Relaxed structures from a DFT study of the aqueous cleavage of the Si-O bond of SiF3-OSi(CH3)3 (a cluster model of a silylated oxide or low-k film) by water (helped by H3PO4); 3 further explicit waters

They can include metastable forms and fragments. Learned potentials proposed many of the starting structures.

The reactants' complex (3 C, 3 F, 20 H, 9 O, 1 P and 2 Si atoms, singlet), relaxed in B3LYP-D4 in a continuum of water:
38
pbc="F F F"
C -1.249 1.154 -2.463
Si -0.428 1.925 -0.985
C 0.324 3.576 -1.391
C -1.569 2.014 0.478
O 0.85 0.907 -0.538
Si 2.314 0.378 -0.734
F 3.222 0.555 0.557
F 2.402 -1.147 -1.158
F 3.079 1.17 -1.888
O 1.28 -4.195 -1.619
O 1.152 -1.34 1.596
P -0.029 -2.35 1.323
O 0.531 -3.674 0.95
O -0.905 -2.435 2.619
O -0.977 -1.715 0.248
O -1.776 -0.172 3.498
O -0.462 -2.21 -2.223
O 0.703 0.903 2.92
H -0.516 0.958 -3.263
H -2.019 1.833 -2.865
H -1.736 0.203 -2.198
H 1.017 3.5 -2.244
H -0.465 4.299 -1.657
H 0.879 3.98 -0.528
H -2.474 2.583 0.209
H -1.878 1.007 0.797
H -1.092 2.52 1.332
H 1.046 -4.087 -0.664
H 0.207 -2.941 -2.155
H 0.941 -0.481 2.07
H 1.32 0.993 3.665
H -1.298 -1.554 2.962
H -0.738 -1.863 -0.737
H 0.813 1.712 2.394
H -0.972 0.372 3.33
H -0.023 -1.49 -2.701
H -2.459 0.201 2.918
H 0.985 -5.087 -1.855

The products' complex (3 C, 3 F, 20 H, 9 O, 1 P and 2 Si atoms, singlet), relaxed in B3LYP-D4 in a continuum of water:
38
pbc="F F F"
C -0.63 -0.796 3.056
Si -0.129 0.797 2.235
C -1.489 2.073 2.303
C 1.454 1.481 2.942
O 0.117 0.391 0.612
Si 2.885 -0.889 -0.156
F 3.032 0.678 0.043
F 4.376 -1.444 -0.243
F 2.313 -1.516 1.185
O -2.783 1.867 -1.844
O -1.263 -1.362 -0.603
P -1.21 -1.202 -2.16
O -1.275 -2.643 -2.759
O 0.012 -0.425 -2.574
O -2.543 -0.568 -2.663
O -0.059 2.083 -1.487
O 0.973 -3.854 -2.267
O 2.128 -1.329 -1.475
H -0.818 -0.631 4.13
H -1.554 -1.198 2.608
H 0.159 -1.558 2.961
H -1.204 2.982 1.748
H -1.699 2.365 3.346
H -2.42 1.681 1.863
H 1.302 1.784 3.992
H 1.786 2.368 2.378
H 2.261 0.733 2.914
H -2.685 0.406 -2.368
H -1.84 2.131 -1.716
H -0.71 -0.67 -0.077
H 0.148 1.128 -0.045
H 0.563 2.77 -1.768
H 0.107 1.297 -2.058
H 1.405 -4.22 -3.055
H -3.134 2.472 -2.515
H -0.419 -3.178 -2.605
H 1.541 -3.107 -1.985
H 1.302 -0.895 -1.891

An intermediate (3 C, 3 F, 20 H, 9 O, 1 P and 2 Si atoms, singlet), relaxed in B3LYP-D4 in a continuum of water:
38
pbc="F F F"
C 3.229 1.808 0.92
Si 1.549 1.192 1.436
C 0.251 2.527 1.401
C 1.627 0.393 3.117
O 1.072 -0.056 0.392
Si 1.017 -0.263 -1.242
F 2.353 -0.489 -2.147
F 0.915 -1.962 -1.053
F 1.15 1.414 -1.556
O -1.256 -3.468 -1.7
O -2.52 1.039 -2.665
P -2.013 -0.152 -1.795
O -2.359 -0.014 -0.346
O -2.666 -1.394 -2.491
O -0.478 -0.278 -2.018
O -1.465 -3.722 1.019
O -0.956 3.051 -2.26
O -1.093 -1.259 1.446
H 3.95 0.975 0.866
H 3.199 2.305 -0.061
H 3.607 2.532 1.661
H 0.473 3.295 2.161
H 0.203 3.02 0.418
H -0.742 2.106 1.625
H 2.346 -0.442 3.126
H 0.643 0.004 3.424
H 1.95 1.129 3.872
H -0.168 -1.004 1.177
H -0.379 -3.034 -1.61
H -1.977 1.895 -2.517
H -1.131 -4.215 -2.307
H -2.215 -2.262 -2.239
H -2.343 -4 1.325
H -1.228 -2.283 1.298
H -1.217 3.588 -1.495
H -0.149 2.572 -1.971
H -1.491 -3.781 0.033
H -1.687 -0.767 0.755

An intermediate (3 C, 3 F, 20 H, 9 O, 1 P and 2 Si atoms, singlet), relaxed in B3LYP-D4 in a continuum of water:
38
pbc="F F F"
C 1.65 -0.831 0.879
Si 0.147 -1.69 1.574
C -0.369 -0.903 3.184
C 0.445 -3.517 1.798
O -1.131 -1.474 0.519
Si -1.455 -1.472 -1.073
F -2.761 -0.387 -0.896
F -0.175 -2.468 -1.528
F -2.506 -2.565 -1.683
O -0.731 -0.252 -2.07
O -1.332 4.39 -0.755
P -0.509 3.039 -0.82
O -0.505 2.372 0.592
O -1.142 2.202 -1.884
O 0.958 3.472 -1.082
O -2.7 1.247 1.273
O 2.759 1.725 -1.418
O 1.722 -0.384 -2.889
H 1.433 0.235 0.703
H 2.492 -0.894 1.589
H 1.97 -1.28 -0.073
H 0.411 -1.047 3.95
H -1.304 -1.349 3.562
H -0.531 0.18 3.061
H -0.463 -4.021 2.17
H 1.252 -3.69 2.53
H 0.737 -3.994 0.849
H 0.218 -0.366 -2.414
H 2.419 0.966 -1.95
H -1.041 5.031 -0.082
H -1.391 1.936 0.883
H -0.955 0.766 -1.985
H -2.838 0.611 0.538
H -3.441 1.871 1.218
H 1.675 2.729 -1.205
H 3.018 1.339 -0.566
H 2.153 -1.222 -2.648
H 1.825 -0.306 -3.852

An intermediate (3 C, 3 F, 20 H, 9 O, 1 P and 2 Si atoms, singlet), relaxed in B3LYP-D4 in a continuum of water:
38
pbc="F F F"
C 0.053 -0.521 -2.478
Si 0.819 -1.824 -1.39
C 0.155 -3.518 -1.801
C 2.679 -1.802 -1.501
O 0.34 -1.481 0.182
Si 0.898 -1.644 1.725
F 2.048 -2.764 2.045
F -0.293 -2.785 2.137
F 2.167 -0.504 1.484
O -2.881 5.055 0.096
O -1.385 3.76 1.689
P -1.047 2.284 1.393
O -0.368 2.094 0.022
O -0.095 1.892 2.549
O -2.358 1.468 1.393
O 0.294 -0.593 2.901
O -2.338 -0.79 0.3
O 2.078 1.657 -0.08
H -1.042 -0.496 -2.358
H 0.274 -0.732 -3.537
H 0.449 0.478 -2.238
H 0.573 -4.278 -1.121
H 0.418 -3.802 -2.834
H -0.943 -3.544 -1.708
H 3.086 -0.803 -1.282
H 3.131 -2.522 -0.798
H 2.992 -2.085 -2.52
H -2.606 4.938 -0.828
H -3.796 4.731 0.128
H -1.996 4.263 1.024
H 0.681 1.954 -0.014
H 0.097 0.888 2.688
H 2.602 2.365 0.326
H -0.483 -0.936 3.37
H -2.653 -0.718 -0.616
H -1.396 -1.08 0.229
H 2.196 0.868 0.5
H -2.348 0.526 0.924

An intermediate (3 C, 3 F, 20 H, 9 O, 1 P and 2 Si atoms, singlet), relaxed in B3LYP-D4 in a continuum of water:
38
pbc="F F F"
C -0.389 2.753 1.691
Si -0.209 2.617 -0.153
C 1.024 3.83 -0.822
C -1.857 2.669 -1.006
O 0.451 1.024 -0.394
Si 0.764 -0.001 -1.918
F 1.108 -0.867 -3.301
F 2.283 -0.208 -1.364
F 0.473 1.347 -2.769
O -0.438 -3.559 -2.019
O -1.623 -0.784 3.217
P -0.85 -1.239 1.922
O 0.452 -0.534 1.684
O -1.84 -1.003 0.731
O -0.71 -2.761 2.212
O -0.453 -0.995 -1.432
O 2.585 -2.128 0.833
O 0.715 -4.007 0.466
H 0.567 2.574 2.208
H -0.728 3.772 1.945
H -1.135 2.042 2.077
H 1.158 3.72 -1.908
H 2.003 3.698 -0.333
H 0.678 4.857 -0.619
H -2.507 1.86 -0.636
H -2.353 3.63 -0.79
H -1.76 2.57 -2.097
H -1.324 -3.951 -2.041
H -0.054 -3.833 -1.153
H -1.8 0.171 3.283
H 0.508 0.463 0.451
H -0.482 -1.932 -1.792
H 1.008 -4.896 0.722
H -1.361 -0.963 -0.168
H 1.909 -1.524 1.217
H 2.84 -1.688 0.006
H 1.519 -3.417 0.52
H -0.17 -3.304 1.53
